Relaxed structures from a DFT study of interstitial O at the asymmetric 70° grain boundary (10 -6 -4 1)/(8 -6 -2 -9) in hcp Ru

They can include metastable forms and reference structures, such as a clean host or a free molecule. Learned potentials proposed many of the starting structures, and made any amorphous part.

The boundary with its guest (O2Ru236), relaxed in r2SCAN:
238
Lattice="9.7382 0 0.0012 4.1066 10.3436 -0.0011 2.0592 -4.6182 32.3704" pbc="T T T"
Ru 10.279 10.18 0.029
Ru 6.543 8.138 0.324
Ru 3.911 8.486 0.286
Ru 9.918 6.445 0.531
Ru 2.798 6.115 0.569
Ru 8.801 4.067 0.789
Ru 6.175 4.412 0.776
Ru 2.443 2.375 1.026
Ru 5.061 2.04 1.078
Ru 1.32 0.01 1.346
Ru 8.419 0.349 1.31
Ru 8.785 8.67 1.613
Ru 11.406 8.323 1.668
Ru 7.66 6.278 1.913
Ru 5.028 6.62 1.889
Ru 3.931 4.243 2.143
Ru 11.055 4.587 2.096
Ru 9.942 2.189 2.397
Ru 7.308 2.544 2.393
Ru 6.167 0.198 2.708
Ru 3.553 0.513 2.678
Ru 3.918 8.858 2.915
Ru 6.508 8.496 2.986
Ru 9.935 6.813 3.218
Ru 12.532 6.509 3.283
Ru 8.822 4.415 3.427
Ru 6.172 4.756 3.474
Ru 5.061 2.392 3.749
Ru 2.446 2.698 3.721
Ru 1.337 0.324 4.027
Ru 8.401 0.687 3.95
Ru 8.828 9.015 4.247
Ru 11.382 8.687 4.378
Ru 7.629 6.655 4.481
Ru 5.01 7.067 4.644
Ru 3.885 4.609 4.751
Ru 11.015 4.925 4.785
Ru 9.978 2.507 4.989
Ru 7.305 2.852 5.055
Ru 3.6 0.854 5.377
Ru 6.182 0.496 5.552
Ru 8.808 4.773 5.918
Ru 12.335 6.875 6.011
Ru 9.802 7.261 5.96
Ru 6.978 8.782 6.028
Ru 6.063 5.234 6.148
Ru 5.056 2.88 6.279
Ru 8.702 0.384 6.462
Ru 2.394 3.014 6.48
Ru 1.439 0.501 6.651
Ru 4.439 8.553 6.698
O 7.663 5.843 7.084
Ru 3.734 5.1 7.204
Ru 11.424 8.86 7.346
Ru 9.635 2.586 7.42
Ru 10.811 5.09 7.487
Ru 7.025 2.013 7.741
Ru 4.938 -0.669 7.878
Ru 7.9 7.463 8.082
Ru 4.315 1.794 8.321
Ru 8.152 4.397 8.291
Ru 5.244 6.79 8.487
Ru 2.109 -1.085 8.635
Ru 5.586 4.128 8.618
Ru 1.75 1.538 8.876
Ru 12.254 6.509 9.023
Ru 2.843 3.837 9.142
Ru 8.888 1.091 9.324
Ru 13.405 8.825 9.296
Ru 9.65 6.106 9.634
Ru 6.231 0.719 9.812
Ru 10.053 3.482 9.755
Ru 10.735 8.517 9.811
Ru 7.365 3.021 10.235
Ru 6.996 5.723 10.182
Ru 3.656 0.317 10.377
Ru 8.147 8.098 10.49
Ru 4.4 5.382 10.626
Ru 4.764 2.698 10.727
Ru 10.771 -0.01 10.897
Ru 5.512 7.756 10.942
Ru 11.534 5.009 11.224
Ru 11.91 2.343 11.329
Ru 8.126 -0.394 11.448
Ru 12.631 7.381 11.48
Ru 9.269 1.972 11.805
Ru 8.896 4.638 11.754
Ru 5.519 -0.741 12.003
Ru 10.023 7.015 12.046
Ru 6.637 1.615 12.343
Ru 6.272 4.252 12.286
Ru 2.888 -1.106 12.548
Ru 7.386 6.642 12.586
Ru 3.656 3.888 12.82
Ru 4.03 1.255 12.865
Ru 10.014 -1.464 13.073
Ru 4.769 6.268 13.097
Ru 11.131 0.899 13.403
Ru 10.76 3.518 13.358
Ru 7.404 -1.839 13.611
Ru 11.891 5.891 13.662
Ru 8.52 0.522 13.933
Ru 8.138 3.14 13.888
Ru 9.263 5.528 14.194
Ru 8.887 8.142 14.155
Ru 5.52 2.775 14.426
Ru 5.898 0.157 14.473
Ru 6.638 5.155 14.732
Ru 6.261 7.772 14.685
Ru 3.275 -0.213 15.009
Ru 2.901 2.411 14.96
Ru 13.386 7.398 15.218
Ru 4.024 4.786 15.261
Ru 10.393 -0.573 15.54
Ru 10.013 2.043 15.499
Ru 11.137 4.419 15.799
Ru 10.759 7.032 15.756
Ru 7.395 1.67 16.034
Ru 7.773 -0.946 16.079
Ru 8.513 4.05 16.336
Ru 8.135 6.666 16.29
Ru 5.149 -1.312 16.614
Ru 4.772 1.302 16.57
Ru 5.516 6.293 16.83
Ru 5.895 3.677 16.871
Ru 11.885 0.934 17.108
Ru 2.523 -1.678 17.151
Ru 13.007 3.309 17.41
Ru 12.633 5.933 17.36
Ru 9.27 0.565 17.637
Ru 9.647 -2.052 17.684
Ru 10.388 2.945 17.943
Ru 10.01 5.564 17.896
Ru 7.021 -2.422 18.214
Ru 6.645 0.192 18.175
Ru 7.389 5.198 18.436
Ru 7.77 2.58 18.482
Ru 4.017 -0.171 18.707
Ru 8.505 7.559 18.759
Ru 5.148 2.202 19.011
Ru 4.777 4.821 18.967
Ru 11.139 -0.548 19.272
Ru 5.895 7.184 19.296
Ru 12.252 1.832 19.549
Ru 11.878 4.465 19.504
Ru 8.522 -0.921 19.784
Ru 13.02 6.826 19.821
Ru 9.271 4.105 20.027
Ru 9.636 1.468 20.084
Ru 5.886 -1.295 20.323
Ru 10.389 6.461 20.366
Ru 7.013 1.082 20.616
Ru 6.639 3.748 20.564
Ru 3.277 -1.661 20.889
Ru 7.782 6.114 20.921
Ru 3.999 3.377 21.04
Ru 4.374 0.711 21.145
Ru 10.396 -2.036 21.428
Ru 5.137 5.73 21.472
Ru 11.145 3.022 21.642
Ru 11.508 0.339 21.743
Ru 7.762 -2.377 21.879
Ru 12.253 5.403 21.993
Ru 8.543 2.699 22.134
Ru 8.912 -0.003 22.187
Ru 5.174 -2.797 22.558
Ru 5.855 2.238 22.614
Ru 9.677 5.001 22.558
Ru 6.258 -0.386 22.735
Ru 7.02 4.629 23.045
Ru 2.503 -3.105 23.074
Ru 13.065 1.883 23.227
Ru 3.654 -0.789 23.346
Ru 14.158 4.183 23.494
Ru 13.799 6.805 23.735
Ru 10.322 1.592 23.752
Ru 10.664 -1.07 23.883
Ru 11.593 3.926 24.049
Ru 7.756 1.323 24.078
Ru 8.008 -1.743 24.288
Ru 10.97 6.389 24.491
Ru 8.883 3.707 24.628
Ru 5.097 0.63 24.882
Ru 6.273 3.134 24.949
Ru 4.484 -3.14 25.023
Ru 12.175 0.621 25.166
O 8.241 -0.118 25.287
Ru 11.47 -2.833 25.671
Ru 14.47 5.219 25.718
Ru 13.514 2.706 25.89
Ru 7.206 5.336 25.908
Ru 10.852 2.84 26.09
Ru 9.845 0.487 26.221
Ru 8.93 -3.062 26.342
Ru 6.106 -1.541 26.409
Ru 3.573 -1.155 26.358
Ru 7.1 0.947 26.452
Ru 9.726 5.225 26.817
Ru 12.308 4.866 26.993
Ru 8.603 2.868 27.315
Ru 5.93 3.213 27.381
Ru 4.893 0.795 27.585
Ru 12.023 1.111 27.618
Ru 10.898 -1.347 27.725
Ru 8.279 -0.935 27.889
Ru 4.526 -2.967 27.992
Ru 7.081 -3.295 28.123
Ru 14.572 5.396 28.342
Ru 7.507 5.033 28.419
Ru 13.462 3.022 28.648
Ru 10.847 3.328 28.621
Ru 9.736 0.964 28.895
Ru 7.086 1.305 28.942
Ru 3.376 -0.789 29.086
Ru 5.973 -1.093 29.151
Ru 9.401 -2.776 29.384
Ru 11.99 -3.138 29.454
Ru 12.356 5.207 29.692
Ru 9.741 5.523 29.661
Ru 8.6 3.176 29.976
Ru 5.967 3.531 29.972
Ru 11.977 1.477 30.226
Ru 4.853 1.133 30.274
Ru 10.881 -0.9 30.48
Ru 8.248 -0.557 30.456
Ru 4.502 -2.603 30.702
Ru 7.123 -2.95 30.756
Ru 14.588 5.71 31.023
Ru 7.49 5.371 31.059
Ru 13.465 3.345 31.343
Ru 10.848 3.68 31.291
Ru 9.733 1.308 31.593
Ru 7.107 1.653 31.58
Ru 5.99 -0.724 31.838
Ru 13.11 -0.395 31.8
Ru 9.365 -2.418 32.045
Ru 11.998 -2.766 32.083
Ru 5.629 -4.46 32.341
